Relaxed surfaces of PNi2Be2 (P-3m1)

Miller indices refer to the conventional cell with roughly a = 3.6 Å, c = 4.4 Å. A slab's termination, or an adsorbate's site, needn't be the most stable one. Unless it was free, the lattice is the bulk crystal's, which may come from another functional.

A (01-11) slab (24 Be, 24 Ni and 12 P atoms), relaxed in r2SCAN with the first 20 atoms held:
60
Lattice="5.8408 0 0 2.3005 6.9609 0 0 0 28.5331" pbc="T T F"
Be 2.137 3.154 12.196
Be 3.287 6.635 12.196
Ni 2.936 0.96 12.476
Ni 4.086 4.441 12.476
P 4.601 2.34 12.965
P 5.751 5.821 12.965
Ni 5.116 0.24 13.454
Ni 6.266 3.72 13.454
Be 1.224 1.526 13.734
Be 2.375 5.006 13.734
Be 3.287 0.844 14.799
Be 4.437 4.325 14.799
Ni 5.236 2.13 15.079
Ni 6.386 5.611 15.079
P 5.751 0.03 15.568
P 6.901 3.51 15.568
Ni 1.575 1.41 16.057
Ni 2.726 4.89 16.057
Be 3.525 2.696 16.337
Be 4.675 6.176 16.337
P 3.162 6.667 7.299
P 1.374 3.407 7.521
Ni 5.688 1.68 7.716
Ni 7.004 5.713 7.695
Ni 2.157 1.279 8.306
Ni 3.235 4.673 8.358
Be 3.84 2.619 8.467
Be 4.922 6.083 8.472
Be 5.495 3.977 8.746
Be 4.192 0.554 9.158
Ni 2.809 6.801 9.727
Be 5.802 1.986 9.823
Ni 1.771 3.274 9.798
Be 6.931 5.393 9.803
P 2.049 1.224 10.519
P 3.221 4.763 10.537
Ni 3.956 2.515 10.825
Ni 5.12 6.067 10.801
Be 5.922 3.838 11.179
Be 4.819 0.34 11.268
Be 5.533 2.029 17.265
Be 6.73 5.492 17.354
Ni 1.691 3.264 17.732
Ni 2.856 6.816 17.709
P 2.462 1.145 18.014
P 3.591 4.568 17.996
Be 4.55 0.384 18.71
Be 5.721 3.937 18.73
Ni 5.041 6.057 18.735
Ni 4.002 2.53 18.806
Be 6.161 1.816 19.376
Be 7.157 5.353 19.788
Be 1.889 3.247 20.061
Be 2.972 6.711 20.066
Ni 2.354 1.09 20.228
Ni 3.577 4.658 20.175
Ni 4.664 0.69 20.817
Ni 5.648 3.618 20.838
P 5.438 5.923 21.012
P 3.649 2.664 21.234

A (10-11) slab (24 Be, 24 Ni and 12 P atoms), relaxed in r2SCAN with the first 26 atoms held:
60
Lattice="3.6656 0 0 0 11.0916 0 0 0 29.5979" pbc="T T F"
Be 1.833 5.468 12.097
Be 0 11.013 12.097
P 1.833 1.912 12.196
P 0 7.457 12.196
Be 0 3.901 12.294
Be 1.833 9.447 12.294
Ni 0 1.848 13.442
Ni 1.833 7.394 13.442
Ni 1.833 0.158 13.553
Ni 0 5.704 13.553
Be 0 3.651 14.7
Be 1.833 9.196 14.7
P 0 0.094 14.799
P 1.833 5.64 14.799
Be 1.833 2.084 14.897
Be 0 7.63 14.897
Ni 1.833 0.031 16.045
Ni 0 5.577 16.045
Ni 1.833 3.887 16.156
Ni 0 9.432 16.156
Be 1.833 1.833 17.303
Be 0 7.379 17.303
P 0 3.823 17.402
P 1.833 9.369 17.402
Be 0 0.267 17.5
Be 1.833 5.813 17.5
P 0 10.468 7.597
Be 1.833 0.871 8.181
Ni 1.833 3.115 8.336
Ni 0 8.439 8.363
Be 0 6.189 8.573
P 0 2.164 8.696
P 1.833 7.41 8.669
Ni 1.833 9.954 8.951
Ni 0 4.229 9.446
Be 1.833 5.396 9.539
Be 0 0.079 9.648
Ni 0 9.277 10.796
Ni 0 1.855 10.912
Ni 1.833 3.659 10.921
Be 0 5.652 10.943
Ni 1.833 7.428 10.911
Be 1.833 11.052 10.897
Be 1.833 0.082 18.655
Ni 0 2.076 18.677
Ni 1.833 3.88 18.686
Be 0 5.775 18.701
Ni 0 9.398 18.687
Ni 1.833 7.549 18.802
Be 1.833 5.656 19.95
Be 0 0.339 20.059
Ni 1.833 1.506 20.152
Ni 0 6.872 20.647
P 1.833 3.571 20.902
P 0 9.417 20.928
Be 1.833 10.638 21.025
Ni 1.833 8.388 21.235
Ni 0 2.619 21.262
Be 0 4.864 21.417
P 1.833 6.358 22

A (02-21) slab (28 Be, 28 Ni and 14 P atoms), relaxed in r2SCAN with the first 26 atoms held:
70
Lattice="7.3312 0 0 -1.8328 9.6329 0 0 0 24.5337" pbc="T T F"
Be 1.833 3.337 10.712
Be 5.498 3.337 10.712
P 0 6.386 10.768
P 3.666 6.386 10.768
Be 1.833 9.434 10.825
Be 5.498 9.434 10.825
Ni 1.833 1.119 11.486
Ni 5.498 1.119 11.486
Ni 1.833 7.359 11.549
Ni 5.498 7.359 11.549
Be 0 8.677 12.21
Be 3.666 8.677 12.21
P 0 2.092 12.267
P 3.666 2.092 12.267
Be 1.833 5.141 12.324
Be 5.498 5.141 12.324
Ni 1.833 3.065 13.048
Ni 5.498 3.065 13.048
Ni 0 6.459 12.984
Ni 3.666 6.459 12.984
Be 0 4.383 13.709
Be 3.666 4.383 13.709
Be 1.833 0.847 13.822
Be 5.498 0.847 13.822
P 1.833 7.432 13.765
P 5.498 7.432 13.765
P 5.544 6.221 7.549
P 1.743 6.275 7.542
Ni -0.005 5.055 7.648
Ni 0.158 2.721 7.863
Be 1.948 4.046 8.332
Be 5.451 3.909 8.411
Ni -0.042 7.413 8.355
P 5.745 1.671 8.515
Ni 3.643 5.945 8.453
Ni 0.309 0.103 8.692
P 1.856 1.764 8.807
Ni 1.224 9.567 8.759
Be 5.079 7.696 9.232
Be 2.199 7.657 9.267
Be 3.57 9.475 9.547
Be 0.022 4.176 9.617
Ni 3.872 2.067 9.729
Be 3.685 4.257 9.823
Ni 5.555 5.459 9.927
Ni 1.796 5.437 9.967
Ni -0.011 2.017 10.149
Be -0.062 8.62 10.116
Ni 0.011 2.167 14.385
Be 5.56 5.198 14.417
Ni -0.057 8.359 14.607
Ni 3.703 8.38 14.566
Be 1.813 9.56 14.711
Ni 3.459 2.118 14.805
Be 7.309 0.009 14.917
Be 1.928 4.342 14.987
Be 0.42 6.121 15.302
Be 3.3 6.161 15.267
P 5.475 2.42 15.727
Ni -0.309 4.082 15.842
Ni 4.274 4.25 15.775
P 1.586 2.514 16.019
Be 1.88 0.275 16.123
Ni 1.855 7.873 16.081
Be 5.383 0.139 16.202
Ni 5.541 6.405 16.179
Ni -0.158 1.464 16.67
Ni 5.503 8.762 16.886
P 3.755 7.542 16.992
P -0.045 7.597 16.984
